Relaxed point defects in MnMoTeO6 (P21212)

Each is one defect in a periodic cell, named by the atoms that it adds and removes. Nearby atoms may have rearranged, and its site needn't be the most stable one. Unless it was free, the lattice is the bulk crystal's, which may come from another functional.

One Mo vacancy (Mn8Mo7O48Te8), relaxed in r2SCAN+rVV10+U:
71
Lattice="0 -5.2789 -8.8849 0 5.2789 -8.8849 10.2214 15.8366 0" pbc="T T T"
O 1.307 0.974 -15.917
O 9.084 14.92 -15.782
Te 5.06 7.893 -15.522
Mo 2.549 5.199 -15.024
Mo 7.693 10.498 -14.904
O 1.846 4.044 -13.977
O 3.349 6.318 -14.012
O 6.946 9.345 -13.88
O 8.598 11.488 -13.842
O 4.192 8.982 -12.723
O 6.048 12.107 -12.724
O 5.851 6.795 -12.63
O 9.382 14.239 -12.612
O 0.308 2.116 -12.418
Mo 0.009 -2.653 -11.567
Mo 5.017 7.919 -11.647
Te 2.557 0.055 -11.056
Te 7.682 10.476 -11.056
Te 2.474 5.111 -11.009
Te 7.766 15.977 -11.009
O 1.284 -1.602 -10.683
O 3.824 6.906 -10.679
O 6.362 8.873 -10.747
O 8.956 12.134 -10.683
O 1.423 3.585 -10.358
O 8.817 17.503 -10.358
O 3.73 9.583 -9.992
O 6.508 11.506 -9.993
O 1.429 6.219 -9.861
O 8.81 14.87 -9.86
O 3.683 4.309 -9.719
O 6.555 6.222 -9.722
O 1.678 0.913 -9.613
O 8.561 9.619 -9.612
Mn 2.553 2.717 -9.163
Mn 7.687 7.813 -9.162
Mn 2.585 7.893 -9.098
Mn 7.655 13.195 -9.098
Mn 0.056 5.136 -8.663
Mn 5.12 10.544 -8.723
Mn 10.184 15.952 -8.663
Mn 5.12 5.265 -8.576
O 3.916 1.816 -7.959
O 6.324 8.715 -7.958
O 1.117 -1.701 -7.889
O 9.123 12.23 -7.889
O 4.038 6.981 -7.817
O 6.202 14.108 -7.816
O 1.191 3.486 -7.706
O 9.049 17.602 -7.707
O 3.905 9.606 -7.115
O 6.335 11.482 -7.116
O 8.932 14.835 -7.033
O 1.155 0.887 -6.897
O 3.876 4.32 -6.867
O 6.365 6.211 -6.868
Te 0.009 -2.653 -6.695
Te 5.18 7.916 -6.637
Te 0.009 2.625 -6.49
Mo 7.691 10.61 -6.14
Mo 2.546 5.31 -6.019
O 6.89 9.491 -5.127
O 8.394 11.764 -5.093
O 1.642 4.319 -4.956
O 3.293 6.464 -4.996
O 0.858 1.571 -3.727
O 4.389 9.014 -3.745
O 9.919 13.708 -3.536
Mo 5.223 7.89 -2.763
O 3.877 6.937 -1.863
O 6.415 8.903 -1.794
